Relaxed structures: Fm-3m Au(111) on R-3c Ti2O3(0001)

3 cells of Au(111) on 1 of Ti2O3(0001), with [11-2] along [1-210]; the film is strained by +1.1% and +1.1% in the plane and −1.5% along its normal. The learned potential PET-MAD placed the film on the substrate, for up to three pairs of terminations. DFT then relaxed up to 6 Å on each side of the interface, with the rest of the substrate held and the rest of the film rigid, and the same atoms of each slab alone.

The interface (15 Au, 18 O and 12 Ti atoms), relaxed in r2SCAN+rVV10:
45
Lattice="5.09 0 0 -2.545 4.4081 0 0 0 38.4" pbc="T T F"
Ti 2.548 1.467 7.001
O -0.803 1.516 7.5
O 1.632 2.947 7.492
O -0.827 4.346 7.495
Ti 2.546 4.401 8.537
Ti 0.001 2.942 8.678
O 0.798 1.437 9.769
O -1.696 2.998 9.774
O 0.9 4.373 9.777
Ti 2.545 1.466 10.793
Ti 2.545 4.406 11.063
O 1.744 0.083 12.081
O 4.146 1.469 12.081
O 1.744 2.856 12.081
Ti 0 2.939 13.073
Ti 2.545 1.469 13.384
O 0.801 1.552 14.376
O -1.601 2.939 14.376
O 0.801 4.326 14.376
Ti 0 0 15.359
Ti 0 2.938 15.684
O 4.248 1.379 16.649
O 1.77 2.99 16.648
O 1.614 0.036 16.651
Ti 2.546 1.468 17.727
Ti 2.543 4.405 17.936
O 3.343 0.019 18.866
O 0.892 1.503 18.862
O 3.402 2.883 18.865
Ti 0.001 2.936 19.667
Au 1.717 0.008 21.906
Au -0.823 1.494 21.91
Au 1.704 2.957 21.903
Au 3.418 0.024 24.31
Au 0.868 1.471 24.309
Au -1.689 2.946 24.308
Au 0.018 0.01 26.628
Au 2.563 1.479 26.628
Au 0.018 2.948 26.628
Au 1.716 0.005 28.959
Au -0.829 1.475 28.959
Au 1.716 2.944 28.959
Au 3.414 0.006 31.343
Au 0.869 1.475 31.343
Au -1.676 2.945 31.343

The slab of R-3c Ti2O3(0001) alone (18 O and 12 Ti atoms), relaxed in r2SCAN+rVV10:
30
Lattice="5.09 0 0 -2.545 4.4081 0 0 0 25.6" pbc="T T F"
Ti 2.548 1.467 6.578
O -0.803 1.516 7.078
O 1.632 2.947 7.069
O -0.827 4.346 7.072
Ti 2.546 4.401 8.114
Ti 0.001 2.942 8.256
O 0.798 1.437 9.347
O -1.696 2.998 9.352
O 0.9 4.373 9.354
Ti 2.545 1.466 10.37
Ti 2.545 4.406 10.641
O 1.744 0.083 11.659
O 4.146 1.469 11.659
O 1.744 2.856 11.659
Ti 0 2.939 12.651
Ti 2.545 1.469 12.962
O 0.801 1.552 13.954
O -1.601 2.939 13.954
O 0.801 4.326 13.954
Ti -0.001 0.002 14.937
Ti -0.001 2.937 15.255
O 1.626 0.025 16.244
O 4.245 1.392 16.236
O 1.755 2.985 16.237
Ti 2.545 1.471 17.318
Ti 2.539 4.406 17.494
O 3.384 0.078 18.533
O 0.916 1.434 18.526
O 3.326 2.894 18.535
Ti -0.002 2.938 19.031

The strained slab of Fm-3m Au(111) alone (15 Au atoms), relaxed in r2SCAN+rVV10:
15
Lattice="5.09 0 0 -2.545 4.4081 0 0 0 23.04" pbc="T T F"
Au -0.836 1.452 6.849
Au 1.707 2.921 6.849
Au -0.836 4.391 6.849
Au 0.866 1.461 9.21
Au -1.679 2.931 9.209
Au 0.866 4.4 9.21
Au 0.027 0.004 11.523
Au 2.572 1.473 11.523
Au 0.027 2.942 11.523
Au -0.82 1.469 13.854
Au 1.725 2.938 13.854
Au -0.82 4.407 13.854
Au 3.423 0 16.238
Au 0.878 1.47 16.238
Au -1.667 2.939 16.238
